Relaxed surfaces of PNi16Sn3SeCuTeGe (I4mm)

Miller indices refer to the conventional cell with roughly a = 3.7 Å, c = 45.9 Å. A slab's termination, or an adsorbate's site, needn't be the most stable one. Unless it was free, the lattice is the bulk crystal's, which may come from another functional.

A (001) slab (1 Cu, 1 Ge, 16 Ni, 1 P, 1 Se, 3 Sn and 1 Te atoms), relaxed in r2SCAN with the first 13 atoms held:
24
Lattice="3.69 0 0 0 3.69 0 0 0 34.6938" pbc="T T F"
Ni 1.845 0 12.462
Ni 0 1.845 12.462
Ni 0 0 14.105
Ge 1.845 1.845 14.135
Ni 1.845 0 15.802
Ni 0 1.845 15.802
P 0 0 17.086
Ni 1.845 0 18.353
Ni 0 1.845 18.353
Ni 0 0 20.245
Sn 1.845 1.845 20.209
Ni 1.845 0 22.059
Ni 0 1.845 22.059
Te 0 0 7.114
Ni 1.845 0 8.771
Ni 0 1.845 8.771
Ni 0 0 10.629
Sn 1.845 1.845 10.593
Ni 0 0 23.891
Sn 1.845 1.845 23.901
Ni 1.845 0 25.737
Ni 0 1.845 25.737
Se 0 0 27.387
Cu 1.845 1.845 27.389

A (118) slab (5 Cu, 5 Ge, 80 Ni, 5 P, 5 Se, 15 Sn and 5 Te atoms), relaxed in r2SCAN with the first 45 atoms held:
120
Lattice="5.2184 0 0 2.6092 25.2408 0 0 0 26.2188" pbc="T T F"
Ni 3.914 14.9 10.896
Ni 6.523 14.9 10.896
Ni 3.914 21.676 11.108
Ni 6.523 21.676 11.108
Ge 2.609 12.843 11.395
Ni 5.218 12.816 11.383
Ni 2.609 19.485 11.546
Sn 5.218 19.452 11.531
Ni 1.305 10.781 11.891
Ni 3.914 10.781 11.891
Ni 3.914 17.223 11.952
Ni 6.523 17.223 11.952
Se 2.609 1.715 12.073
Cu 5.218 1.978 12.192
Sn 5.218 8.54 12.307
Ni 2.609 8.573 12.322
P 5.218 15.53 12.615
Ni 3.914 25.038 12.635
Ni 6.523 25.038 12.635
Ni 1.305 6.342 12.741
Ni 3.914 6.342 12.741
Ni 2.609 22.79 13.047
Sn 5.218 22.824 13.062
Te 5.218 4.316 13.254
Ni 3.914 13.821 13.272
Ni 6.523 13.821 13.272
Ni 3.914 20.597 13.484
Ni 6.523 20.597 13.484
Ni 2.609 11.737 13.759
Ge 5.218 11.764 13.771
Sn 2.609 18.373 13.907
Ni 5.218 18.406 13.921
Ni 1.305 9.702 14.267
Ni 3.914 9.702 14.267
Ni 3.914 16.144 14.327
Ni 6.523 16.144 14.327
Se 5.218 0.636 14.449
Cu 2.609 0.899 14.568
Sn 2.609 7.461 14.683
Ni 5.218 7.494 14.697
P 2.609 14.451 14.991
Ni 3.914 23.959 15.01
Ni 6.523 23.959 15.01
Ni 1.305 5.263 15.117
Ni 3.914 5.263 15.117
Se 2.609 3.555 7.033
Sn 5.218 10.688 7.253
Ni 1.33 12.868 7.383
Ni 3.888 12.868 7.383
Cu 5.218 4.047 7.507
Ni 2.609 10.814 7.681
Ni 1.287 1.84 7.903
Ni 3.931 1.84 7.903
Ni 1.358 8.676 7.964
Ni 3.861 8.676 7.964
P 5.218 17.565 8.023
Sn 5.218 24.866 8.104
Te 5.218 6.62 8.195
Ni 2.609 24.955 8.407
Ni 3.919 15.931 8.632
Ni 6.518 15.931 8.632
Ni 3.946 22.753 8.85
Ni 6.491 22.753 8.85
Ge 5.218 13.929 9.035
Sn 2.609 20.557 8.981
Ni 2.609 13.855 9.111
Ni 5.218 20.6 9.235
Cu 2.609 3.227 9.549
Ni 1.271 11.813 9.559
Ni 3.948 11.813 9.559
Ni 3.895 18.335 9.551
Ni 6.541 18.335 9.551
Se 5.218 2.716 9.66
Sn 2.609 9.604 9.954
Ni 5.218 9.662 9.951
P 2.609 16.639 10.245
Ni 1.345 0.881 10.257
Ni 3.873 0.881 10.257
Ni 1.264 7.412 10.265
Ni 3.955 7.412 10.265
Sn 2.609 23.914 10.715
Ni 5.218 23.898 10.665
Te 2.609 5.439 10.826
Sn 2.609 21.732 15.407
Ni 5.218 21.685 15.417
Ni 3.928 12.793 15.615
Ni 6.509 12.793 15.615
Te 2.609 3.226 15.667
Ni 3.943 19.538 15.858
Ni 6.494 19.538 15.858
Ge 2.609 10.725 16.098
Ni 5.218 10.695 16.052
Ni 2.609 17.344 16.303
Sn 5.218 17.304 16.259
Ni 1.281 8.605 16.633
Ni 3.938 8.605 16.633
Ni 3.885 15.123 16.669
Ni 6.552 15.123 16.669
Ni 2.609 6.36 17.005
Se 5.218 24.592 16.986
Cu 2.609 25.058 17.115
Sn 5.218 6.416 17.205
P 5.218 13.413 17.346
Ni 3.873 22.751 17.34
Ni 6.564 22.751 17.34
Ni 1.284 4.186 17.429
Ni 3.935 4.186 17.429
Ni 2.609 20.543 17.697
Ni 1.359 11.769 17.916
Ni 3.859 11.769 17.916
Ni 3.904 18.455 18.131
Ni 6.533 18.455 18.131
Sn 5.218 20.683 18.07
Te 5.218 2.236 18.235
Ni 2.609 9.711 18.326
Ge 5.218 9.846 18.325
Ni 5.218 16.235 18.584
Ni 3.846 14.114 18.854
Ni 6.591 14.114 18.854
Sn 2.609 16.377 18.886

A (105) slab (3 Cu, 3 Ge, 48 Ni, 3 P, 3 Se, 9 Sn and 3 Te atoms), relaxed in r2SCAN with the first 28 atoms held:
72
Lattice="3.69 0 0 -1.845 24.7642 0 0 0 25.0495" pbc="T T F"
Ni 1.845 10.524 10.564
Ni 1.845 20.822 10.722
Ni 1.845 16.011 10.779
Ni 0 1.855 11.061
Ni 0 12.225 11.247
Ni 0 22.506 11.398
Ni 1.845 8.114 11.585
Cu 1.845 3.528 11.732
Ni 1.845 18.38 11.729
Ni 1.845 13.75 11.859
Ni 1.845 24.19 12.074
Sn 0 9.804 12.263
Sn 0 20.102 12.421
Ni 0 15.324 12.491
Te 1.845 5.911 12.689
Ni 1.845 1.168 12.773
Ni 1.845 11.538 12.959
P 1.845 16.516 12.969
Ni 1.845 21.818 13.11
Se 0 2.573 13.337
Ni 0 7.426 13.297
Ni 0 17.692 13.442
Ge 0 13.09 13.582
Sn 0 23.538 13.8
Ni 1.845 9.15 13.989
Ni 1.845 19.447 14.146
Ni 1.845 14.637 14.203
Ni 0 0.48 14.485
Ni 1.845 12.468 7.334
Ni 1.845 22.594 7.499
Ni 0 13.703 8.097
Ni 0 23.911 8.143
Ni 1.845 9.563 8.316
Se 0 3.09 8.38
Ni 1.845 19.718 8.517
Sn 0 11.197 8.639
Ni 1.845 15.042 8.566
Ni 0 0.727 8.7
Sn 0 21.419 8.845
Te 1.845 7.264 9.192
Ni 0 16.626 9.187
Ni 1.845 2.436 9.495
Cu 1.845 4.771 9.537
P 1.845 17.798 9.486
Ni 1.845 12.867 9.63
Ni 1.845 23.16 9.762
Ni 0 8.792 9.863
Ni 0 18.995 10.02
Ge 0 14.471 10.265
Sn 1.845 0.118 10.417
Ni 0 5.111 14.538
Ni 0 10.831 14.619
Ni 0 21.124 14.803
Ni 1.845 6.861 15.06
Ni 1.845 12.381 15.129
Ni 1.845 17.054 15.114
Cu 1.845 2.134 15.339
Ni 1.845 22.804 15.421
Sn 0 8.429 15.827
Ni 0 13.929 15.895
Sn 0 18.726 15.989
Te 1.845 4.589 16.203
Ni 0 24.482 16.214
Ni 1.845 10.277 16.261
P 1.845 15.117 16.397
Ni 1.845 20.546 16.351
Ni 0 16.27 16.543
Se 0 1.008 16.873
Ge 0 11.69 16.894
Ni 1.845 13.075 17.344
Sn 0 21.992 17.335
Ni 1.845 23.608 17.661

A (118) slab (5 Cu, 5 Ge, 80 Ni, 5 P, 5 Se, 15 Sn and 5 Te atoms), relaxed in r2SCAN with the first 46 atoms held:
120
Lattice="5.2184 0 0 2.6092 25.2408 0 0 0 26.8825" pbc="T T F"
Ge 2.609 12.843 11.395
Ni 5.218 12.816 11.383
Ni 2.609 19.485 11.546
Sn 5.218 19.452 11.531
Ni 1.305 10.781 11.891
Ni 3.914 10.781 11.891
Ni 3.914 17.223 11.952
Ni 6.523 17.223 11.952
Se 2.609 1.715 12.073
Cu 5.218 1.978 12.192
Sn 5.218 8.54 12.307
Ni 2.609 8.573 12.322
P 5.218 15.53 12.615
Ni 3.914 25.038 12.635
Ni 6.523 25.038 12.635
Ni 1.305 6.342 12.741
Ni 3.914 6.342 12.741
Ni 2.609 22.79 13.047
Sn 5.218 22.824 13.062
Te 5.218 4.316 13.254
Ni 3.914 13.821 13.272
Ni 6.523 13.821 13.272
Ni 3.914 20.597 13.484
Ni 6.523 20.597 13.484
Ni 2.609 11.737 13.759
Ge 5.218 11.764 13.771
Sn 2.609 18.373 13.907
Ni 5.218 18.406 13.921
Ni 1.305 9.702 14.267
Ni 3.914 9.702 14.267
Ni 3.914 16.144 14.327
Ni 6.523 16.144 14.327
Se 5.218 0.636 14.449
Cu 2.609 0.899 14.568
Sn 2.609 7.461 14.683
Ni 5.218 7.494 14.697
P 2.609 14.451 14.991
Ni 3.914 23.959 15.01
Ni 6.523 23.959 15.01
Ni 1.305 5.263 15.117
Ni 3.914 5.263 15.117
Sn 2.609 21.745 15.438
Ni 5.218 21.711 15.422
Te 2.609 3.237 15.63
Ni 3.914 12.742 15.648
Ni 6.523 12.742 15.648
Se 2.609 3.533 7.026
Sn 5.218 10.718 7.262
Ni 3.888 12.899 7.407
Ni 6.549 12.899 7.407
Cu 5.218 4.038 7.507
Ni 2.609 10.832 7.675
Ni 1.294 1.819 7.909
Ni 3.925 1.819 7.909
Ni 1.352 8.695 7.96
Ni 3.867 8.695 7.96
Sn 5.218 24.826 8.113
Te 5.218 6.63 8.191
Ni 2.609 24.946 8.41
Ni 3.965 15.944 8.747
Ni 6.472 15.944 8.747
Sn 2.609 20.462 8.928
Ni 3.929 22.717 8.857
Ni 6.507 22.717 8.857
Ni 2.609 13.895 9.131
Ge 5.218 13.951 9.08
Ni 5.218 20.611 9.255
Cu 2.609 3.229 9.538
Ni 1.28 11.83 9.561
Ni 3.939 11.83 9.561
Ni 3.959 18.337 9.59
Ni 6.478 18.337 9.59
Se 5.218 2.706 9.653
Sn 2.609 9.612 9.948
Ni 5.218 9.678 9.95
P 2.609 16.703 10.236
Ni 1.345 0.872 10.258
Ni 3.874 0.872 10.258
Ni 1.264 7.421 10.262
Ni 3.955 7.421 10.262
Sn 2.609 23.901 10.716
Ni 5.218 23.882 10.665
Te 2.609 5.444 10.821
Ni 3.891 14.908 10.977
Ni 6.545 14.908 10.977
Ni 3.89 21.651 11.105
Ni 6.547 21.651 11.105
Ni 3.938 19.552 15.86
Ni 6.499 19.552 15.86
Ge 2.609 10.69 16.126
Ni 5.218 10.662 16.075
Sn 5.218 17.326 16.245
Ni 2.609 17.342 16.304
Ni 1.293 8.566 16.633
Ni 3.926 8.566 16.633
Ni 3.882 15.129 16.682
Ni 6.555 15.129 16.682
Ni 2.609 6.34 17.007
Se 5.218 24.621 16.981
Cu 2.609 25.068 17.128
Sn 5.218 6.383 17.202
P 5.218 13.469 17.334
Ni 1.288 4.162 17.42
Ni 3.93 4.162 17.42
Ni 3.877 22.779 17.354
Ni 6.56 22.779 17.354
Ni 2.609 20.578 17.712
Ni 1.285 11.776 17.972
Ni 3.933 11.776 17.972
Ni 3.891 18.481 18.119
Ni 6.546 18.481 18.119
Sn 5.218 20.701 18.072
Te 5.218 2.231 18.248
Ni 2.609 9.749 18.335
Ge 5.218 9.74 18.298
Ni 5.218 16.292 18.554
Ni 3.903 14.133 18.946
Ni 6.534 14.133 18.946
Sn 2.609 16.387 18.878
P 2.609 12.482 19.539

A (103) slab (3 Cu, 3 Ge, 48 Ni, 3 P, 3 Se, 9 Sn and 3 Te atoms), relaxed in r2SCAN with the first 30 atoms held:
72
Lattice="3.69 0 0 -1.845 23.639 0 0 0 25.3499" pbc="T T F"
Ni 1.845 5.831 10.681
Ni 1.845 13.905 10.727
Ni 1.845 21.846 10.742
Se 0 7.303 11.035
Sn 1.845 0.011 11.177
Ni 0 15.687 11.157
Ni 1.845 17.284 11.541
Ni 0 1.81 11.61
Ni 0 18.933 11.938
Sn 1.845 3.611 12.044
Ni 1.845 11.668 12.086
P 1.845 20.182 12.239
Ni 0 5.399 12.474
Sn 0 13.439 12.513
Ni 0 21.414 12.536
Cu 1.845 7.152 12.896
Ni 1.845 15.255 12.95
Ni 1.845 23.253 12.979
Ge 0 16.881 13.342
Ni 1.845 1.378 13.404
Te 1.845 9.649 13.498
Ni 1.845 18.501 13.732
Ni 0 3.143 13.829
Ni 0 11.236 13.88
Ni 1.845 4.967 14.268
Ni 1.845 13.041 14.315
Ni 1.845 20.982 14.33
Se 0 6.439 14.622
Ni 0 14.823 14.744
Sn 0 22.786 14.764
Ni 1.845 15.366 7.257
Sn 1.845 0.93 7.524
Ni 1.845 22.804 7.463
Ni 0 16.708 7.829
Ni 1.845 18.12 8.149
Ni 0 2.672 8.183
Sn 1.845 4.541 8.311
Ni 0 19.774 8.544
Ni 1.845 12.644 8.619
P 1.845 20.955 8.621
Sn 0 14.305 8.728
Ni 0 6.158 9.002
Ni 0 22.242 8.963
Cu 1.845 7.883 9.219
Ni 0 0.533 9.444
Ni 1.845 16.088 9.466
Ni 1.845 2.277 9.822
Te 1.845 10.487 9.779
Ge 0 17.769 9.868
Ni 0 3.998 10.246
Ni 1.845 19.39 10.221
Ni 0 12.088 10.26
Ni 1.845 16.433 14.984
Ni 0 0.957 15.172
Ni 0 9.18 15.489
Ni 0 18.135 15.504
Sn 1.845 2.752 15.621
Ni 1.845 10.935 15.71
P 1.845 19.376 15.886
Ni 0 20.573 16.037
Ni 0 4.616 16.1
Sn 0 12.601 16.237
Ni 1.845 14.503 16.412
Ni 1.845 22.452 16.471
Cu 1.845 6.357 16.553
Ge 0 16.042 16.808
Ni 1.845 0.544 16.876
Ni 1.845 17.48 17.063
Te 1.845 8.854 17.198
Ni 0 2.21 17.322
Ni 1.845 4.203 17.686
Se 0 3.871 18.889

A (116) slab (5 Cu, 5 Ge, 80 Ni, 5 P, 5 Se, 15 Sn and 5 Te atoms), relaxed in r2SCAN with the first 52 atoms held:
120
Lattice="5.2184 0 0 0 24.2784 0 0 0 28.3625" pbc="T T F"
Sn 0 5.619 11.811
Ni 2.609 5.584 11.799
Ni 1.305 17.798 11.824
Ni 3.914 17.798 11.824
P 0 22.595 12.08
Ni 1.305 3.445 12.448
Ni 3.914 3.445 12.448
Sn 0 15.609 12.457
Ni 2.609 15.642 12.468
Se 2.609 8.793 12.892
Ni 1.305 20.959 12.901
Ni 3.914 20.959 12.901
Cu 0 9.067 12.985
Ni 0 1.307 13.098
Sn 2.609 1.273 13.087
Ni 1.305 13.464 13.104
Ni 3.914 13.464 13.104
Ni 1.305 6.94 13.639
Ni 3.914 6.94 13.639
Ni 2.609 18.932 13.589
Ge 0 18.96 13.598
Ni 1.305 23.374 13.723
Ni 3.914 23.374 13.723
Te 0 11.498 13.813
Ni 0 4.742 14.268
Sn 2.609 4.778 14.281
Ni 1.305 16.956 14.294
Ni 3.914 16.956 14.294
P 2.609 21.754 14.55
Ni 1.305 2.604 14.918
Ni 3.914 2.604 14.918
Ni 0 14.801 14.938
Sn 2.609 14.768 14.927
Se 0 7.952 15.362
Ni 1.305 20.117 15.371
Ni 3.914 20.117 15.371
Cu 2.609 8.225 15.455
Sn 0 0.432 15.557
Ni 2.609 0.465 15.568
Ni 1.305 12.622 15.574
Ni 3.914 12.622 15.574
Ni 1.305 6.098 16.108
Ni 3.914 6.098 16.108
Ni 0 18.091 16.059
Ge 2.609 18.119 16.068
Ni 1.305 22.533 16.193
Ni 3.914 22.533 16.193
Te 2.609 10.656 16.283
Ni 2.609 3.901 16.738
Sn 0 3.937 16.751
Ni 1.305 16.115 16.764
Ni 3.914 16.115 16.764
P 0 24.104 7.354
Sn 2.609 2.927 8.093
Ni 1.264 22.53 8.163
Ni 3.954 22.53 8.163
Ni 0 2.899 8.282
Ge 0 20.521 8.707
Ni 1.319 0.74 8.799
Ni 3.899 0.74 8.799
Ni 1.311 8.405 8.836
Ni 3.908 8.405 8.836
Ni 2.609 20.546 8.81
Sn 2.609 6.303 9.181
Ni 0 6.375 9.401
Ni 1.283 18.634 9.468
Ni 3.935 18.634 9.468
P 2.609 23.418 9.636
Sn 2.609 16.449 9.67
Ni 1.313 4.26 9.971
Ni 3.906 4.26 9.971
Ni 0 16.598 10.077
Se 0 9.707 10.151
Cu 2.609 9.968 10.324
Ni 1.312 21.773 10.506
Ni 3.907 21.773 10.506
Sn 0 2.083 10.636
Ni 2.609 2.141 10.638
Ni 1.273 14.503 10.601
Ni 3.946 14.503 10.601
Te 2.609 12.499 11.128
Ni 1.31 7.808 11.182
Ni 3.908 7.808 11.182
Ni 0 19.761 11.171
Ge 2.609 19.765 11.181
Ni 1.314 24.203 11.27
Ni 3.905 24.203 11.27
P 0 20.811 17.001
Ni 1.323 1.777 17.348
Ni 3.896 1.777 17.348
Sn 0 13.904 17.372
Ni 2.609 13.937 17.43
Se 2.609 7.13 17.839
Ni 1.343 19.214 17.831
Ni 3.875 19.214 17.831
Cu 0 7.329 18.088
Ni 1.33 11.776 18.072
Ni 3.889 11.776 18.072
Ni 0 23.857 18.058
Sn 2.609 23.796 18.178
Ni 2.609 17.224 18.464
Ni 1.313 21.627 18.469
Ni 3.905 21.627 18.469
Ni 1.34 5.289 18.613
Ni 3.879 5.289 18.613
Ge 0 17.306 18.573
Te 0 9.82 18.844
Ni 1.283 15.277 19.114
Ni 3.935 15.277 19.114
Sn 2.609 3.144 19.325
Ni 0 3.227 19.277
Ni 1.183 1.081 19.602
Ni 4.036 1.081 19.602
Ni 0 13.071 19.788
Sn 2.609 13.269 20.07
Cu 2.609 6.936 20.254
Se 0 5.287 20.485
Ni 1.343 11.014 20.455
Ni 3.876 11.014 20.455
Te 2.609 9.154 21.496

A (116) slab (5 Cu, 5 Ge, 80 Ni, 5 P, 5 Se, 15 Sn and 5 Te atoms), relaxed in r2SCAN with the first 44 atoms held:
120
Lattice="5.2184 0 0 0 24.2784 0 0 0 26.2609" pbc="T T F"
Ni 1.305 24.215 10.885
Ni 3.914 24.215 10.885
Te 2.609 12.339 10.975
Sn 0 5.619 11.442
Ni 2.609 5.584 11.43
Ni 1.305 17.798 11.456
Ni 3.914 17.798 11.456
P 0 22.595 11.711
Ni 1.305 3.445 12.08
Ni 3.914 3.445 12.08
Sn 0 15.609 12.088
Ni 2.609 15.642 12.1
Se 2.609 8.793 12.523
Ni 1.305 20.959 12.532
Ni 3.914 20.959 12.532
Cu 0 9.067 12.616
Ni 0 1.307 12.73
Sn 2.609 1.273 12.718
Ni 1.305 13.464 12.736
Ni 3.914 13.464 12.736
Ni 2.609 18.932 13.22
Ge 0 18.96 13.23
Ni 1.305 6.94 13.27
Ni 3.914 6.94 13.27
Te 0 11.498 13.444
Ni 1.305 23.374 13.355
Ni 3.914 23.374 13.355
Ni 0 4.742 13.9
Sn 2.609 4.778 13.912
Ni 1.305 16.956 13.925
Ni 3.914 16.956 13.925
P 2.609 21.754 14.181
Ni 1.305 2.604 14.55
Ni 3.914 2.604 14.55
Ni 0 14.801 14.57
Sn 2.609 14.768 14.558
Se 0 7.952 14.993
Ni 1.305 20.117 15.002
Ni 3.914 20.117 15.002
Cu 2.609 8.225 15.086
Sn 0 0.432 15.188
Ni 2.609 0.465 15.2
Ni 1.305 12.622 15.206
Ni 3.914 12.622 15.206
Sn 0 17.363 7.028
Se 2.609 10.219 7.319
Ni 2.609 17.431 7.292
Ni 1.221 4.929 7.411
Ni 3.998 4.929 7.411
Sn 2.609 2.755 7.572
Cu 0 10.742 7.715
Ni 1.355 15.34 7.766
Ni 3.863 15.34 7.766
Ni 0 2.904 7.901
Ni 1.234 22.569 7.868
Ni 3.985 22.569 7.868
Te 0 13.327 8.2
Ni 1.263 8.621 8.326
Ni 3.955 8.621 8.326
Ni 1.244 0.749 8.442
Ni 3.975 0.749 8.442
Ge 0 20.602 8.387
Ni 2.609 20.554 8.375
Sn 2.609 6.51 8.843
Ni 0 6.452 8.953
Ni 1.269 18.625 8.99
Ni 3.95 18.625 8.99
P 2.609 23.496 9.24
Ni 1.34 4.261 9.656
Ni 3.879 4.261 9.656
Sn 2.609 16.439 9.659
Ni 0 16.495 9.661
Cu 2.609 10.039 9.891
Se 0 9.574 10.032
Ni 2.609 2.148 10.242
Ni 1.277 14.274 10.182
Ni 3.942 14.274 10.182
Ni 1.331 21.794 10.156
Ni 3.888 21.794 10.156
Sn 0 2.1 10.268
Ni 1.328 7.786 10.797
Ni 3.891 7.786 10.797
Ni 0 19.761 10.771
Ge 2.609 19.781 10.766
Ni 0 18.091 15.661
Ge 2.609 18.137 15.679
Ni 1.314 6.144 15.79
Ni 3.905 6.144 15.79
Ni 1.331 22.571 15.805
Ni 3.887 22.571 15.805
Te 2.609 10.646 15.93
Sn 0 3.938 16.336
Ni 2.609 3.904 16.333
Ni 1.305 16.108 16.316
Ni 3.914 16.108 16.316
P 0 20.977 16.609
Ni 1.337 1.765 17.032
Ni 3.882 1.765 17.032
Ni 2.609 13.899 17.071
Sn 0 13.824 17.163
Ni 1.27 19.349 17.424
Ni 3.948 19.349 17.424
Ni 0 23.92 17.602
Se 2.609 6.964 17.677
Ni 1.329 11.699 17.669
Ni 3.889 11.699 17.669
Cu 0 7.432 17.767
Sn 2.609 23.949 17.821
Ni 2.609 17.433 18.037
Ge 0 17.355 18.061
Ni 1.251 5.173 18.172
Ni 3.968 5.173 18.172
Ni 1.307 21.766 18.166
Ni 3.911 21.766 18.166
Ni 1.365 15.454 18.577
Ni 3.853 15.454 18.577
Ni 0 3.055 18.705
Te 0 9.898 18.673
Sn 2.609 3.136 18.931
P 2.609 20.169 18.915

A (114) slab (5 Cu, 5 Ge, 80 Ni, 5 P, 5 Se, 15 Sn and 5 Te atoms), relaxed in r2SCAN with the first 44 atoms held:
120
Lattice="5.2184 0 0 2.6092 23.5669 0 0 0 26.7242" pbc="T T F"
Sn 2.609 15.502 11.082
Ni 5.218 15.537 11.09
Sn 2.609 5.5 11.486
Ni 5.218 5.463 11.478
Ni 3.914 23.358 11.528
Ni 6.523 23.358 11.528
Ni 5.218 18.926 11.859
Ge 2.609 18.955 11.866
Ni 3.914 13.437 11.951
Ni 6.523 13.437 11.951
Se 5.218 8.77 12.229
Ni 1.305 3.404 12.348
Ni 3.914 3.404 12.348
Cu 2.609 9.052 12.293
P 5.218 21.833 12.519
Ni 3.914 17.035 12.768
Ni 6.523 17.035 12.768
Te 2.609 11.556 12.862
Ni 2.609 1.346 13.219
Sn 5.218 1.311 13.211
Ni 1.305 7.005 13.166
Ni 3.914 7.005 13.166
Ni 3.914 20.291 13.507
Ni 6.523 20.291 13.507
Sn 5.218 14.925 13.626
Ni 2.609 14.959 13.634
Ni 2.609 4.886 14.023
Sn 5.218 4.922 14.031
Ni 3.914 22.78 14.072
Ni 6.523 22.78 14.072
Ni 2.609 18.348 14.404
Ge 5.218 18.377 14.41
Ni 3.914 12.859 14.495
Ni 6.523 12.859 14.495
Se 2.609 8.192 14.773
Cu 5.218 8.474 14.837
Ni 1.305 2.827 14.893
Ni 3.914 2.827 14.893
P 2.609 21.255 15.064
Ni 3.914 16.457 15.312
Ni 6.523 16.457 15.312
Te 5.218 10.978 15.406
Ni 1.305 6.427 15.71
Ni 3.914 6.427 15.71
Se 5.218 9.738 6.989
Te 2.609 13.099 7.433
Cu 2.609 10.526 7.534
Ni 1.409 4.444 7.551
Ni 3.809 4.444 7.551
P 5.218 22.857 7.598
Ni 3.875 18.235 7.939
Ni 6.562 18.235 7.939
Sn 5.218 2.361 7.967
Ni 1.351 8.243 8.103
Ni 3.868 8.243 8.103
Ni 2.609 2.424 8.211
Sn 5.218 16.1 8.311
Ni 2.609 16.216 8.597
Ni 3.921 21.381 8.551
Ni 6.516 21.381 8.551
Sn 5.218 6.169 8.789
Ni 2.609 6.107 8.929
Ni 1.294 0.334 8.969
Ni 3.924 0.334 8.969
Ni 3.903 14.135 9.286
Ni 6.534 14.135 9.286
Ge 5.218 19.55 9.393
Cu 5.218 9.801 9.543
Ni 2.609 19.488 9.48
Se 2.609 9.336 9.722
Ni 1.274 3.98 9.852
Ni 3.945 3.98 9.852
P 2.609 22.403 9.988
Te 5.218 12.269 10.198
Ni 3.942 17.568 10.278
Ni 6.494 17.568 10.278
Ni 5.218 1.924 10.648
Ni 1.283 7.595 10.62
Ni 3.936 7.595 10.62
Sn 2.609 1.878 10.666
Ni 3.904 20.884 11.031
Ni 6.532 20.884 11.031
Sn 2.609 0.75 15.768
Ni 5.218 0.783 15.789
Ni 3.925 19.758 16
Ni 6.511 19.758 16
Sn 2.609 14.32 16.175
Ni 5.218 14.358 16.212
Sn 2.609 4.317 16.534
Ni 5.218 4.265 16.536
Ni 3.893 22.242 16.573
Ni 6.544 22.242 16.573
Ni 5.218 17.812 16.848
Ge 2.609 17.845 16.881
Ni 3.917 12.241 17.088
Ni 6.52 12.241 17.088
Ni 1.284 2.237 17.474
Ni 3.935 2.237 17.474
Se 5.218 7.431 17.536
Cu 2.609 7.744 17.601
P 5.218 20.696 17.568
Ni 3.928 15.918 17.82
Ni 6.509 15.918 17.82
Ni 1.339 5.69 18.236
Ni 3.879 5.69 18.236
Te 2.609 10.326 18.236
Ni 2.609 0.162 18.267
Sn 5.218 0.248 18.468
Ni 3.853 19.211 18.47
Ni 6.584 19.211 18.47
Ni 2.609 13.872 18.656
Sn 5.218 13.99 18.872
Ni 3.87 21.663 18.934
Ni 6.567 21.663 18.934
Ni 2.609 3.685 19.004
Sn 5.218 3.755 19.232
Ni 2.609 17.292 19.297
Ge 5.218 17.434 19.265
Ni 3.93 11.947 19.484
Ni 6.507 11.947 19.484

A (101) slab (3 Cu, 3 Ge, 48 Ni, 3 P, 3 Se, 9 Sn and 3 Te atoms), relaxed in r2SCAN with the first 26 atoms held:
72
Lattice="3.69 0 0 -1.845 23.0558 0 0 0 24.9552" pbc="T T F"
Se 0 9.85 10.459
Ni 1.845 14.325 10.818
Sn 0 16.141 10.964
Ni 1.845 18.003 11.113
Ge 0 19.67 11.247
Ni 1.845 21.332 11.381
Ni 0 0.82 11.585
Sn 1.845 2.669 11.733
Ni 0 4.513 11.881
Sn 1.845 6.36 12.03
Ni 0 8.193 12.177
Cu 1.845 9.99 12.321
Te 1.845 12.55 12.527
Ni 0 14.178 12.657
Ni 1.845 16.029 12.806
Ni 0 17.856 12.953
Ni 1.845 19.493 13.084
Ni 0 21.184 13.22
P 1.845 22.464 13.322
Ni 1.845 0.672 13.424
Ni 0 2.557 13.575
Ni 1.845 4.366 13.72
Ni 0 6.175 13.866
Ni 1.845 8.046 14.016
Se 0 9.555 14.137
Ni 1.845 14.03 14.496
Sn 0 16.65 7.119
Ni 1.845 14.952 7.253
Ni 1.845 18.442 7.577
Ge 0 19.993 7.667
Sn 1.845 3.014 7.939
Ni 1.845 21.447 7.854
Ni 0 1.228 8.105
Sn 1.845 6.693 8.188
Ni 0 4.835 8.355
Ni 0 8.409 8.632
Cu 1.845 10.193 8.634
Te 1.845 12.895 8.662
Ni 0 14.549 8.895
Ni 1.845 16.425 9.135
Ni 0 18.155 9.31
Ni 1.845 19.767 9.539
Ni 0 21.515 9.595
P 1.845 22.762 9.637
Ni 1.845 0.996 9.746
Ni 0 2.914 9.913
Ni 1.845 4.689 10.036
Ni 0 6.462 10.191
Ni 1.845 8.307 10.337
Sn 0 15.841 14.625
Ni 1.845 17.697 14.727
Ge 0 19.403 14.89
Ni 1.845 21.068 15.007
Ni 0 0.522 15.247
Sn 1.845 2.352 15.431
Ni 0 4.22 15.533
Sn 1.845 6.072 15.663
Ni 0 7.993 15.881
Ni 0 13.981 16.319
Cu 1.845 9.741 16.365
Ni 1.845 15.828 16.368
Ni 0 17.618 16.432
Te 1.845 12.412 16.499
Ni 1.845 19.195 16.572
Ni 0 20.945 16.723
Ni 1.845 0.318 17.002
P 1.845 22.147 16.982
Ni 0 2.325 17.162
Ni 1.845 4.101 17.27
Ni 0 5.843 17.41
Ni 1.845 7.521 17.692
Se 0 8.714 18.155
